Relaxed structures from a DFT study of these cases:
- MoCl5 adsorbed on a full inhibitor layer of butanethiol (bound by BuSH + OH* → C4H9S* + H2O; 3.0 per nm²) on hydroxylated monoclinic ZrO2(-111), with 4.5 bridging OH per nm²
- the reaction O-H* + MoCl5 → O-MoCl4* + HCl at a full inhibitor layer of butanethiol (bound by BuSH + OH* → C4H9S* + H2O; 3.0 per nm²) on hydroxylated monoclinic ZrO2(-111), with 4.5 bridging OH per nm²
- the reaction [C4H9S]* + MoCl5 → Cl* + [C4H9S]MoCl4 at a full inhibitor layer of butanethiol (bound by BuSH + OH* → C4H9S* + H2O; 3.0 per nm²) on hydroxylated monoclinic ZrO2(-111), with 4.5 bridging OH per nm²
- MoCl5 adsorbed on a full inhibitor layer of butanethiol (bound by BuSH + OH* → C4H9S* + H2O; 3.0 per nm²), less one molecule per cell, on hydroxylated monoclinic ZrO2(-111), with 4.5 bridging OH per nm²
- the reaction MoCl5 → MoCl4* + Cl* at a full inhibitor layer of butanethiol (bound by BuSH + OH* → C4H9S* + H2O; 3.0 per nm²), less one molecule per cell, on hydroxylated monoclinic ZrO2(-111), with 4.5 bridging OH per nm²
- the reaction O-H* + MoCl5 → O-MoCl4* + HCl at a full inhibitor layer of butanethiol (bound by BuSH + OH* → C4H9S* + H2O; 3.0 per nm²), less one molecule per cell, on hydroxylated monoclinic ZrO2(-111), with 4.5 bridging OH per nm²
- the reaction [C4H9S]* + MoCl5 → Cl* + [C4H9S]MoCl4 at a full inhibitor layer of butanethiol (bound by BuSH + OH* → C4H9S* + H2O; 3.0 per nm²), less one molecule per cell, on hydroxylated monoclinic ZrO2(-111), with 4.5 bridging OH per nm²

They can include metastable forms and reference structures, such as a clean host or a free molecule. Learned potentials proposed many of the starting structures, and made any amorphous part.

A slab (C16H44O74S4Zr36), relaxed in r2SCAN+rVV10 with the first 45 atoms held:
174
Lattice="11.9703 0 0 -4.9808 11.1149 0 0 0 30" pbc="T T F"
H 0.136 2.003 6.001
H 6.455 5.707 6.001
H 0.808 9.414 6
H 7.439 2.711 6.131
H 1.79 6.416 6.131
H -3.862 10.115 6.135
O -0.314 2.757 6.399
O 6.005 6.461 6.4
O 0.357 10.167 6.4
O 7.946 3.331 6.665
O 2.297 7.037 6.664
O -3.355 10.739 6.665
O 10.665 0.424 7.316
O 5.014 4.129 7.315
O -0.636 7.834 7.316
O 4.149 0.677 7.63
O 8.146 0.699 7.563
Zr 9.684 2.355 7.648
O -1.501 4.382 7.631
O 2.496 4.404 7.561
Zr 4.033 6.059 7.648
O -3.155 8.109 7.562
O 4.819 8.087 7.63
Zr -1.617 9.764 7.648
Zr 3.741 2.632 8.046
Zr -1.91 6.337 8.046
Zr 4.411 10.042 8.046
Zr 6.226 0.108 8.101
Zr 0.575 3.813 8.1
Zr 6.894 7.518 8.101
O 1.751 2.014 8.175
O 8.07 5.719 8.178
O 2.42 9.424 8.178
Zr 0.501 0.4 8.405
Zr 6.821 4.106 8.405
Zr 1.17 7.811 8.405
O 5.89 2.14 8.743
O 0.24 5.845 8.743
O 6.559 9.55 8.743
O -0.659 2.231 9.026
O 5.661 5.936 9.027
O 0.01 9.641 9.027
O 8.57 3.07 9.241
O 2.919 6.775 9.241
O -2.731 10.48 9.241
O 3.803 3.004 9.994
O -1.858 6.715 9.981
O 4.458 10.415 9.991
O 6.681 0.193 10.333
O 1.028 3.887 10.307
O 7.346 7.593 10.299
O 0.241 0.316 10.543
O 6.568 4.011 10.541
O 0.913 7.731 10.541
Zr -0.09 5.737 10.847
Zr 6.22 9.436 10.844
Zr 5.554 2.035 10.863
O 4.914 7.869 11.045
O 4.255 0.468 11.072
O -1.402 4.17 11.057
Zr 6.055 6.027 11.126
Zr -0.271 2.329 11.166
Zr 0.395 9.746 11.189
Zr 8.629 3.542 11.264
Zr 2.961 7.241 11.27
Zr -2.687 10.965 11.264
O 9.728 1.72 11.404
O 4.103 5.433 11.419
O -1.558 9.153 11.415
Zr 8.424 0.147 11.598
Zr 2.775 3.87 11.581
Zr -2.872 7.576 11.57
O 1.802 1.876 11.879
O 8.121 5.562 11.876
O 2.459 9.256 11.896
O 7.299 1.992 12.136
O 1.645 5.691 12.068
O -4.003 9.402 12.063
O -1.086 6.671 12.42
O 5.207 10.313 12.448
O 4.576 2.946 12.468
O 6.142 6.527 13.13
O -0.244 2.726 13.174
O 0.472 10.199 13.241
O -2.367 11.061 13.437
O 8.95 3.646 13.452
O 3.29 7.31 13.47
O 8.079 0.014 13.709
O 2.477 3.777 13.676
O -3.208 7.453 13.664
Zr 1.494 1.76 14.033
Zr 7.877 5.475 14.031
Zr 2.222 9.137 14.052
O 0.236 0.166 14.338
Zr 7.737 2.067 14.322
Zr -3.555 9.466 14.316
Zr 4.561 3.321 14.423
O 6.576 3.9 14.392
Zr 2.044 5.712 14.406
Zr -1.074 7 14.375
O 0.953 7.56 14.443
Zr 5.238 10.671 14.398
O 0.077 5.156 14.562
Zr 5.091 7.275 14.642
O 6.47 8.875 14.677
O 5.788 1.5 14.757
O 9.765 1.523 14.811
Zr -1.3 3.582 14.777
O -1.475 8.986 14.762
Zr -0.666 11.033 14.763
O 4.154 5.359 14.976
O 3.311 1.791 15.088
O -2.327 5.499 15.098
O 4.007 9.099 15.142
O 0.461 2.663 15.686
O 6.727 6.351 15.706
H 1.06 3.275 16.161
H 6.466 5.636 16.298
S 1.063 9.864 16.36
H 7.304 0.806 16.588
S 8.895 3.039 16.724
S -2.799 10.215 16.655
H 0.436 0.77 16.923
S 2.094 5.188 16.937
H -0.316 4.857 17.031
H 8.55 5.393 17.138
C 2.103 11.072 17.237
H 6.456 9.563 17.313
H 0.205 7.585 17.379
H 6.258 4.254 17.466
H 3.043 10.567 17.46
C 0.903 0.029 17.573
H 5.353 2.102 17.596
H 4.426 0.615 17.701
C 8.397 4.487 17.726
H -1.43 6.972 17.677
C 0.483 4.918 17.78
C 6.86 10.173 18.133
H 10.165 0.417 18.168
C 5.132 1.249 18.249
C -0.477 7.232 18.161
H 0.555 3.939 18.258
C 6.983 4.422 18.28
H 1.405 0.566 18.382
H 6.755 6.559 18.407
C 6.418 0.475 18.503
H 9.11 4.523 18.556
H -1.105 9.24 18.686
H 4.358 9.175 18.73
H 4.46 5.505 18.756
C 0.113 5.984 18.799
H 7.356 9.464 18.806
H 6.876 3.544 18.925
C 5.716 10.868 18.862
H 7.143 1.124 19.01
C 6.608 5.685 19.052
C -0.704 8.348 19.168
H 1.236 10.75 19.177
H 3.585 2.338 19.313
H 0.997 6.249 19.388
C 4.463 1.726 19.529
H -0.614 5.556 19.502
C 4.752 9.865 19.484
H 11.104 0.406 19.643
C 5.176 5.652 19.57
H 0.238 8.613 19.657
H 7.309 5.809 19.885
H -1.405 8.036 19.947
H 3.903 10.358 19.961
H 4.144 0.875 20.137
H 5.145 2.326 20.136
H 4.915 6.583 20.076
H 5.258 9.261 20.242
H 5.035 4.835 20.281

A slab (C16Cl5H44MoO74S4Zr36, net moment 1 μB), relaxed in r2SCAN+rVV10 with the first 45 atoms held:
180
Lattice="11.9703 0 0 -4.9808 11.1149 0 0 0 30" pbc="T T F"
H 0.136 2.003 6.001
H 6.455 5.707 6.001
H 0.808 9.414 6
H 7.439 2.711 6.131
H 1.79 6.416 6.131
H -3.862 10.115 6.135
O -0.314 2.757 6.399
O 6.005 6.461 6.4
O 0.357 10.167 6.4
O 7.946 3.331 6.665
O 2.297 7.037 6.664
O -3.355 10.739 6.665
O 10.665 0.424 7.316
O 5.014 4.129 7.315
O -0.636 7.834 7.316
O 4.149 0.677 7.63
O 8.146 0.699 7.563
Zr 9.684 2.355 7.648
O -1.501 4.382 7.631
O 2.496 4.404 7.561
Zr 4.033 6.059 7.648
O -3.155 8.109 7.562
O 4.819 8.087 7.63
Zr -1.617 9.764 7.648
Zr 3.741 2.632 8.046
Zr -1.91 6.337 8.046
Zr 4.411 10.042 8.046
Zr 6.226 0.108 8.101
Zr 0.575 3.813 8.1
Zr 6.894 7.518 8.101
O 1.751 2.014 8.175
O 8.07 5.719 8.178
O 2.42 9.424 8.178
Zr 0.501 0.4 8.405
Zr 6.821 4.106 8.405
Zr 1.17 7.811 8.405
O 5.89 2.14 8.743
O 0.24 5.845 8.743
O 6.559 9.55 8.743
O -0.659 2.231 9.026
O 5.661 5.936 9.027
O 0.01 9.641 9.027
O 8.57 3.07 9.241
O 2.919 6.775 9.241
O -2.731 10.48 9.241
O 3.8 3.012 9.993
O -1.855 6.723 9.977
O 4.461 10.409 9.979
O 6.68 0.177 10.329
O 1.038 3.894 10.314
O 7.332 7.591 10.301
O 0.249 0.326 10.542
O 6.563 4.023 10.543
O 0.914 7.719 10.541
Zr -0.091 5.737 10.848
Zr 6.227 9.436 10.834
Zr 5.543 2.042 10.873
O 4.254 0.458 11.045
O -1.404 4.177 11.028
O 4.917 7.864 11.088
Zr -0.267 2.341 11.162
Zr 6.047 6.035 11.177
Zr 0.396 9.734 11.175
Zr 8.623 3.564 11.252
Zr 2.969 7.222 11.273
Zr -2.681 10.967 11.26
O 9.74 1.734 11.4
O 4.097 5.428 11.415
O -1.556 9.147 11.417
Zr 8.427 0.16 11.562
Zr 2.799 3.854 11.601
Zr -2.881 7.576 11.557
O 1.818 1.883 11.891
O 8.094 5.592 11.875
O 2.474 9.224 11.9
O 7.315 2 12.089
O 1.646 5.689 12.097
O -4.007 9.4 12.051
O -1.125 6.641 12.415
O 5.2 10.321 12.403
O 4.563 2.905 12.474
O -0.174 2.822 13.159
O 6.051 6.444 13.245
O 0.466 10.205 13.214
O 8.964 3.677 13.417
O -2.351 11.045 13.418
O 8.058 0.034 13.649
O 3.332 7.229 13.595
O 2.572 3.844 13.727
O -3.219 7.472 13.657
Zr 1.509 1.765 14.027
Zr 7.843 5.466 14.038
Zr 2.211 9.146 14.029
O 0.24 0.185 14.197
O 6.573 3.858 14.214
Zr 7.735 2.061 14.252
O 0.893 7.591 14.25
Zr -3.551 9.49 14.307
Zr 5.233 10.726 14.327
Zr 1.976 5.74 14.375
Zr -1.131 7.025 14.361
Zr 4.599 3.259 14.507
O 9.799 1.569 14.619
O 0.051 5.213 14.578
O 5.802 1.449 14.674
Zr -1.32 3.607 14.732
O 6.449 8.922 14.682
Zr -0.653 11.015 14.73
Zr 5.124 7.401 14.821
O -1.52 9.006 14.82
O 3.324 1.748 15.053
O -2.35 5.492 15.105
O 3.992 9.213 15.052
O 0.467 2.712 15.63
O 3.881 5.277 15.561
O 6.789 6.308 15.685
S 1 9.793 16.338
H -0.016 0.627 16.524
H 0.853 2.807 16.511
H 6.941 6.226 16.633
S 9.016 2.805 16.651
S -3.036 10.342 16.669
Cl 5.478 3.374 16.953
S 1.684 6.19 16.982
H 6.835 0.812 17.101
H -0.361 4.988 17.064
H 3.087 10.645 17.13
H -2.079 6.53 17.258
Cl 4.547 7.527 17.337
C 0.519 0.164 17.352
C 2.049 10.887 17.367
H -1.138 8.014 17.481
Mo 3.804 5.104 17.629
H 6.489 9.419 17.738
H 7.835 4.606 17.8
C 0.275 5.416 17.846
H 0.926 0.976 17.962
Cl 2.644 3.107 17.97
C -1.593 7.166 18.01
C 8.638 3.912 18.05
H 5.565 10.855 18.15
H 9.545 4.49 18.237
C 6.572 10.414 18.19
H 0.701 4.601 18.425
H -3.443 8.206 18.453
H -0.386 10.566 18.631
C -0.527 6.354 18.733
C 1.756 10.641 18.841
C -2.656 7.666 18.977
H 5.216 1.028 19.074
H 1.913 9.579 19.066
H 7.258 2.694 19.153
Cl 5.606 5.307 19.155
H 8.938 2.213 19.329
C 8.274 3.084 19.276
H 0.149 7.006 19.293
C 0.355 11.069 19.262
H 7.48 0.084 19.423
H -1.019 5.721 19.482
H 8.861 6.827 19.513
Cl 2.784 5.892 19.649
C 6.993 10.292 19.649
H -2.224 8.342 19.719
H -3.919 10.017 19.696
H 6.263 8.277 19.982
H 11.894 0.164 20.12
C 6.154 9.276 20.41
H 5.091 9.531 20.364
H 7.825 4.802 20.503
C 8.375 3.86 20.585
C 0.072 10.759 20.725
H 9.423 4.128 20.765
H 0.144 9.685 20.916
H -0.929 11.084 21.015
H 5.77 0.142 21.382
H 6.439 9.225 21.462
H 6.773 2.83 21.607
C 7.832 3.054 21.756
H 8.363 2.104 21.857
H 7.93 3.594 22.699

A slab (C16H44O74S4Zr36), relaxed in r2SCAN+rVV10 with the first 45 atoms held:
174
Lattice="11.9703 0 0 -4.9808 11.1149 0 0 0 30" pbc="T T F"
H 0.136 2.003 6.001
H 6.455 5.707 6.001
H 0.808 9.414 6
H 7.439 2.711 6.131
H 1.79 6.416 6.131
H -3.862 10.115 6.135
O -0.314 2.757 6.399
O 6.005 6.461 6.4
O 0.357 10.167 6.4
O 7.946 3.331 6.665
O 2.297 7.037 6.664
O -3.355 10.739 6.665
O 10.665 0.424 7.316
O 5.014 4.129 7.315
O -0.636 7.834 7.316
O 4.149 0.677 7.63
O 8.146 0.699 7.563
Zr 9.684 2.355 7.648
O -1.501 4.382 7.631
O 2.496 4.404 7.561
Zr 4.033 6.059 7.648
O -3.155 8.109 7.562
O 4.819 8.087 7.63
Zr -1.617 9.764 7.648
Zr 3.741 2.632 8.046
Zr -1.91 6.337 8.046
Zr 4.411 10.042 8.046
Zr 6.226 0.108 8.101
Zr 0.575 3.813 8.1
Zr 6.894 7.518 8.101
O 1.751 2.014 8.175
O 8.07 5.719 8.178
O 2.42 9.424 8.178
Zr 0.501 0.4 8.405
Zr 6.821 4.106 8.405
Zr 1.17 7.811 8.405
O 5.89 2.14 8.743
O 0.24 5.845 8.743
O 6.559 9.55 8.743
O -0.659 2.231 9.026
O 5.661 5.936 9.027
O 0.01 9.641 9.027
O 8.57 3.07 9.241
O 2.919 6.775 9.241
O -2.731 10.48 9.241
O 3.802 3.003 9.992
O -1.862 6.717 9.978
O 4.463 10.413 9.995
O 6.683 0.191 10.334
O 1.026 3.882 10.304
O 7.347 7.6 10.306
O 0.244 0.316 10.544
O 6.566 4.011 10.541
O 0.91 7.733 10.541
Zr -0.093 5.735 10.84
Zr 6.222 9.439 10.847
Zr 5.558 2.033 10.86
O 4.918 7.869 11.043
O 4.256 0.467 11.065
O -1.402 4.167 11.053
Zr 6.051 6.028 11.132
Zr -0.273 2.327 11.167
Zr 0.395 9.746 11.197
Zr 8.627 3.542 11.262
Zr 2.963 7.245 11.264
Zr -2.682 10.972 11.266
O 9.732 1.718 11.407
O 4.105 5.432 11.422
O -1.562 9.155 11.419
Zr 8.427 0.144 11.601
Zr 2.774 3.866 11.574
Zr -2.876 7.578 11.57
O 1.799 1.878 11.886
O 8.11 5.563 11.878
O 2.465 9.259 11.891
O 1.649 5.691 12.047
O 7.303 1.988 12.125
O -4.002 9.414 12.087
O -1.109 6.657 12.402
O 4.566 2.931 12.461
O 5.218 10.303 12.461
O -0.237 2.729 13.18
O 6.125 6.527 13.151
O 0.475 10.197 13.244
O 8.962 3.649 13.441
O -2.352 11.087 13.445
O 3.3 7.315 13.462
O 8.085 0.011 13.712
O 2.471 3.776 13.672
O -3.222 7.455 13.664
Zr 1.499 1.783 14.046
Zr 7.869 5.467 14.034
Zr 2.222 9.134 14.048
O 0.252 0.181 14.347
Zr 7.74 2.06 14.315
O 6.574 3.895 14.336
Zr -3.544 9.49 14.309
Zr 4.571 3.327 14.412
Zr 2.05 5.734 14.357
Zr -1.084 6.992 14.352
O 0.933 7.562 14.354
Zr 5.251 10.67 14.411
O 0.065 5.157 14.514
Zr 5.088 7.263 14.675
O -1.493 8.972 14.741
O 5.802 1.491 14.764
O 9.787 1.523 14.793
Zr -1.305 3.592 14.761
O 6.498 8.887 14.765
Zr -0.659 11.046 14.786
O 4.146 5.339 14.946
O 3.313 1.815 15.114
O -2.343 5.506 15.119
O 4.018 9.089 15.132
O 0.45 2.723 15.724
O 6.737 6.331 15.725
H 0.99 3.376 16.208
H 7.251 6.919 16.288
S 1.038 9.782 16.364
S -2.596 10.29 16.647
H 7.601 0.486 16.699
S 8.813 2.989 16.657
S 2.013 5.638 16.903
H 0.077 7.068 16.928
H 11.514 0.342 17.012
H -0.38 5.35 17.068
H 8.53 5.289 17.227
H 1.737 1.419 17.252
H 5.883 2.213 17.343
C 2.129 10.867 17.344
C 0.322 6.112 17.418
H 4.577 1.043 17.47
H 7.068 4.371 17.596
C 1.578 0.434 17.69
C 8.159 4.361 17.664
H 2.906 10.207 17.736
C 0.103 0.181 17.944
C 5.386 1.523 18.035
H 6.946 10.25 18.239
C 6.391 0.469 18.479
H 9.429 0.848 18.549
H 2.123 0.405 18.638
H -0.415 2.137 18.663
H 4.057 3.033 18.859
C 0.175 6.288 18.924
H 0.737 8.352 18.944
C -0.454 1.103 19.024
H 7.16 0.951 19.095
H 9.717 4.156 19.125
C 8.625 4.251 19.107
H -0.889 6.461 19.136
H 0.913 10.846 19.118
C 4.787 2.296 19.201
H 2.05 7.255 19.317
C 10.091 0.744 19.411
H 0.447 5.351 19.425
H 8.561 6.373 19.441
C 0.988 7.441 19.497
H 8.231 3.334 19.558
H 5.564 2.828 19.758
H 5.049 10.828 19.772
H 0.196 1.053 19.905
H 4.284 1.624 19.901
C 8.205 5.46 19.935
H 7.112 5.529 19.952
H 9.711 1.399 20.198
C 0.731 7.643 20.984
H -0.322 7.869 21.173
H -2.13 5.366 21.353
C 8.748 5.405 21.357
H 1.324 8.467 21.385
H 0.982 6.745 21.553
H 8.388 4.515 21.879
H 8.447 6.278 21.938

A slab (C16Cl4H43MoO74S4Zr36, net moment 1 μB), relaxed in r2SCAN+rVV10 with the first 45 atoms held:
178
Lattice="11.9703 0 0 -4.9808 11.1149 0 0 0 30" pbc="T T F"
H 0.136 2.003 6.001
H 6.455 5.707 6.001
H 0.808 9.414 6
H 7.439 2.711 6.131
H 1.79 6.416 6.131
H -3.862 10.115 6.135
O -0.314 2.757 6.399
O 6.005 6.461 6.4
O 0.357 10.167 6.4
O 7.946 3.331 6.665
O 2.297 7.037 6.664
O -3.355 10.739 6.665
O 10.665 0.424 7.316
O 5.014 4.129 7.315
O -0.636 7.834 7.316
O 4.149 0.677 7.63
O 8.146 0.699 7.563
Zr 9.684 2.355 7.648
O -1.501 4.382 7.631
O 2.496 4.404 7.561
Zr 4.033 6.059 7.648
O -3.155 8.109 7.562
O 4.819 8.087 7.63
Zr -1.617 9.764 7.648
Zr 3.741 2.632 8.046
Zr -1.91 6.337 8.046
Zr 4.411 10.042 8.046
Zr 6.226 0.108 8.101
Zr 0.575 3.813 8.1
Zr 6.894 7.518 8.101
O 1.751 2.014 8.175
O 8.07 5.719 8.178
O 2.42 9.424 8.178
Zr 0.501 0.4 8.405
Zr 6.821 4.106 8.405
Zr 1.17 7.811 8.405
O 5.89 2.14 8.743
O 0.24 5.845 8.743
O 6.559 9.55 8.743
O -0.659 2.231 9.026
O 5.661 5.936 9.027
O 0.01 9.641 9.027
O 8.57 3.07 9.241
O 2.919 6.775 9.241
O -2.731 10.48 9.241
O 3.8 3.003 9.997
O -1.847 6.723 9.972
O 4.466 10.428 9.982
O 6.68 0.18 10.333
O 1.044 3.903 10.32
O 7.336 7.603 10.295
O 0.246 0.328 10.54
O 6.552 4.01 10.543
O 0.924 7.718 10.55
Zr -0.09 5.732 10.832
Zr 6.218 9.448 10.839
Zr 5.551 2.03 10.872
O 4.253 0.453 11.043
O -1.405 4.175 11.02
O 4.907 7.876 11.03
Zr 6.06 6.027 11.146
Zr -0.277 2.344 11.166
Zr 0.394 9.734 11.198
Zr 8.614 3.575 11.275
Zr 2.988 7.238 11.269
Zr -2.68 10.97 11.256
O 9.738 1.736 11.42
O 4.093 5.425 11.427
O -1.558 9.143 11.425
Zr -2.894 7.562 11.549
Zr 8.428 0.165 11.574
Zr 2.805 3.839 11.601
O 1.792 1.885 11.897
O 8.1 5.587 11.851
O 2.493 9.236 11.903
O 7.302 1.999 12.105
O 1.642 5.687 12.13
O -4.005 9.414 12.055
O -1.117 6.615 12.394
O 5.212 10.331 12.431
O 4.54 2.867 12.488
O 6.064 6.532 13.135
O -0.216 2.816 13.176
O 0.489 10.214 13.223
O 8.943 3.649 13.435
O -2.352 11.074 13.422
O 3.351 7.256 13.592
O -3.225 7.48 13.633
O 8.076 0.056 13.668
O 2.551 3.819 13.728
Zr 1.483 1.786 14.041
Zr 2.258 9.161 14.041
Zr 7.765 5.531 14.116
O 6.517 3.857 14.235
O 0.912 7.602 14.246
O 0.257 0.2 14.282
Zr 7.731 2.088 14.28
Zr 1.972 5.775 14.276
Zr -1.116 7.011 14.317
Zr -3.53 9.495 14.266
Zr 5.232 10.752 14.372
Zr 4.591 3.203 14.511
O 5.772 1.454 14.729
O 0.1 5.211 14.677
O -1.476 8.976 14.691
O 6.492 8.976 14.695
O 9.751 1.576 14.792
Zr -1.357 3.62 14.76
Zr 5.259 7.407 14.796
Zr -0.676 10.992 14.765
O 3.273 1.731 15.132
O -2.325 5.523 15.068
O 4.023 9.236 15.103
O 3.783 5.205 15.517
O 6.718 6.319 15.577
O 0.375 2.646 15.673
S 1.045 9.784 16.349
H 0.83 2.935 16.478
S -2.649 10.139 16.623
S 8.841 3.112 16.678
H 6.898 0.869 16.759
H 11.387 0.28 16.971
H -0.727 6.35 17.149
S 1.627 6.502 17.135
Cl 5.255 3.486 17.152
H 7.455 5.02 17.239
H 1.625 1.179 17.34
H 3.047 10.705 17.257
C 2.005 11.028 17.279
Mo 3.532 5.225 17.434
Cl 4.631 7.399 17.414
H -0.004 4.772 17.513
H 9.155 5.326 17.506
C 1.436 0.171 17.701
C 8.364 4.587 17.651
C 0.04 5.838 17.739
C 6.935 11.039 17.868
H 4.649 0.974 18.01
H 6.735 9.966 17.968
Cl 2.161 3.464 18.089
H 9.338 0.941 18.485
H 1.93 0.09 18.674
C 6.49 0.091 18.709
H -0.527 10.503 18.718
C 4.988 0.336 18.835
H -1.197 7.986 18.901
H -0.359 1.737 18.984
C 11.386 0.669 19.091
H 7.033 0.951 19.119
C 8.193 4.271 19.125
C -0.165 6.13 19.217
H 0.522 8.167 19.159
C 9.895 0.48 19.302
H 7.377 3.551 19.256
H 1.798 10.34 19.316
H 4.653 10.533 19.345
H 9.097 3.79 19.519
H -1.055 5.572 19.533
H 6.994 6.014 19.491
C -0.359 7.614 19.503
Cl 4.168 5.359 19.646
H 0.677 5.729 19.791
H 8.702 6.259 19.779
C 7.884 5.54 19.915
H -0.03 0.324 19.971
H 9.558 0.945 20.231
C 4.623 0.999 20.156
H 5.062 1.999 20.219
H 3.542 1.11 20.265
H 4.991 0.42 21.007
C -0.607 7.895 20.977
H -0.754 8.961 21.156
H -1.498 7.371 21.333
C 7.671 5.27 21.397
H 6.837 4.581 21.549
H 0.238 7.566 21.587
H 8.559 4.819 21.848
H 7.448 6.188 21.944

A slab (C16H44O74S4Zr36), relaxed in r2SCAN+rVV10 with the first 45 atoms held:
174
Lattice="11.9703 0 0 -4.9808 11.1149 0 0 0 30" pbc="T T F"
H 0.136 2.003 6.001
H 6.455 5.707 6.001
H 0.808 9.414 6
H 7.439 2.711 6.131
H 1.79 6.416 6.131
H -3.862 10.115 6.135
O -0.314 2.757 6.399
O 6.005 6.461 6.4
O 0.357 10.167 6.4
O 7.946 3.331 6.665
O 2.297 7.037 6.664
O -3.355 10.739 6.665
O 10.665 0.424 7.316
O 5.014 4.129 7.315
O -0.636 7.834 7.316
O 4.149 0.677 7.63
O 8.146 0.699 7.563
Zr 9.684 2.355 7.648
O -1.501 4.382 7.631
O 2.496 4.404 7.561
Zr 4.033 6.059 7.648
O -3.155 8.109 7.562
O 4.819 8.087 7.63
Zr -1.617 9.764 7.648
Zr 3.741 2.632 8.046
Zr -1.91 6.337 8.046
Zr 4.411 10.042 8.046
Zr 6.226 0.108 8.101
Zr 0.575 3.813 8.1
Zr 6.894 7.518 8.101
O 1.751 2.014 8.175
O 8.07 5.719 8.178
O 2.42 9.424 8.178
Zr 0.501 0.4 8.405
Zr 6.821 4.106 8.405
Zr 1.17 7.811 8.405
O 5.89 2.14 8.743
O 0.24 5.845 8.743
O 6.559 9.55 8.743
O -0.659 2.231 9.026
O 5.661 5.936 9.027
O 0.01 9.641 9.027
O 8.57 3.07 9.241
O 2.919 6.775 9.241
O -2.731 10.48 9.241
O 3.803 3.004 9.993
O -1.859 6.718 9.98
O 4.461 10.418 9.991
O 6.682 0.191 10.333
O 1.028 3.886 10.304
O 7.346 7.596 10.302
O 0.242 0.316 10.545
O 6.567 4.013 10.541
O 0.911 7.732 10.542
Zr -0.091 5.735 10.843
Zr 6.221 9.438 10.845
Zr 5.557 2.033 10.86
O -1.404 4.17 11.047
O 4.914 7.87 11.04
O 4.256 0.468 11.069
Zr 6.054 6.029 11.128
Zr -0.272 2.33 11.164
Zr 0.394 9.746 11.195
Zr 8.627 3.544 11.264
Zr 2.962 7.243 11.267
Zr -2.684 10.968 11.267
O 9.732 1.721 11.413
O 4.105 5.434 11.422
O -1.558 9.152 11.418
Zr 8.425 0.147 11.598
Zr 2.776 3.869 11.577
Zr -2.875 7.576 11.569
O 1.801 1.878 11.881
O 8.115 5.564 11.878
O 2.46 9.258 11.894
O 7.299 1.99 12.125
O 1.646 5.69 12.061
O -4 9.405 12.074
O -1.098 6.659 12.414
O 5.203 10.301 12.449
O 4.579 2.941 12.468
O 6.142 6.538 13.136
O -0.231 2.763 13.168
O 0.47 10.191 13.249
O 8.947 3.656 13.448
O -2.348 11.074 13.44
O 3.292 7.313 13.467
O 8.084 0.013 13.713
O 2.479 3.779 13.671
O -3.213 7.452 13.663
Zr 1.498 1.778 14.036
Zr 7.876 5.479 14.038
Zr 2.22 9.135 14.05
O 0.245 0.179 14.279
Zr 7.739 2.057 14.323
Zr -3.551 9.482 14.311
Zr 4.569 3.323 14.42
O 6.58 3.899 14.403
Zr 2.048 5.719 14.387
Zr -1.083 6.994 14.363
O 0.944 7.553 14.411
Zr 5.246 10.67 14.398
O 0.071 5.163 14.555
Zr 5.091 7.279 14.649
O 6.482 8.892 14.693
O 5.796 1.493 14.781
O 9.805 1.532 14.769
Zr -1.302 3.586 14.76
O -1.493 8.973 14.761
Zr -0.668 11.04 14.787
O 4.161 5.353 14.958
O 3.31 1.806 15.105
O -2.338 5.495 15.127
O 4.008 9.097 15.138
O 0.447 2.696 15.697
O 6.734 6.378 15.715
H 1.028 3.338 16.163
H 6.522 5.685 16.349
S 1.027 9.787 16.355
H 11.508 0.504 16.588
S -2.692 10.289 16.65
S 8.783 2.919 16.657
H 7.462 0.574 16.792
S 2.114 5.241 16.92
H -0.311 5.149 17.002
H 6.821 4.118 17.309
H 1.687 1.393 17.355
H 8.273 5.154 17.378
C 2.088 10.856 17.377
H 6.705 9.239 17.513
C 11.826 0.277 17.61
H 4.52 0.837 17.582
C 7.874 4.168 17.622
H 0.373 7.513 17.57
C 1.374 0.395 17.664
H 5.695 2.134 17.744
C 0.478 5.373 17.73
H 2.931 10.228 17.673
H 5.196 10.055 17.885
C 6.273 10.063 18.093
H 11.402 1.09 18.213
H -1.914 6.745 18.186
C 5.244 1.285 18.274
C 0.236 6.744 18.338
H 0.434 4.595 18.499
C 6.329 0.268 18.597
H 1.735 0.241 18.684
H 7.142 6.639 18.857
H -1.213 9.049 18.871
C -1.148 6.89 18.96
C 7.948 3.889 19.117
H 1.006 6.942 19.092
H 0.912 10.542 19.147
H 7.07 0.727 19.263
H 3.741 2.507 19.26
H 7.736 2.83 19.287
C 4.503 1.767 19.513
H 8.974 4.062 19.462
H 5.949 4.538 19.57
C -1.335 8.254 19.611
C 6.495 9.824 19.581
H -1.306 6.094 19.699
H 7.551 9.67 19.809
C 6.967 4.738 19.924
C 7.246 6.234 19.868
H 5.955 8.942 19.923
H 4.01 0.93 20.015
H -2.331 8.36 20.049
H 5.19 2.222 20.231
H 8.261 6.453 20.204
H 6.145 10.679 20.166
H -0.601 8.409 20.406
H 6.557 6.781 20.511
H 6.996 4.406 20.966
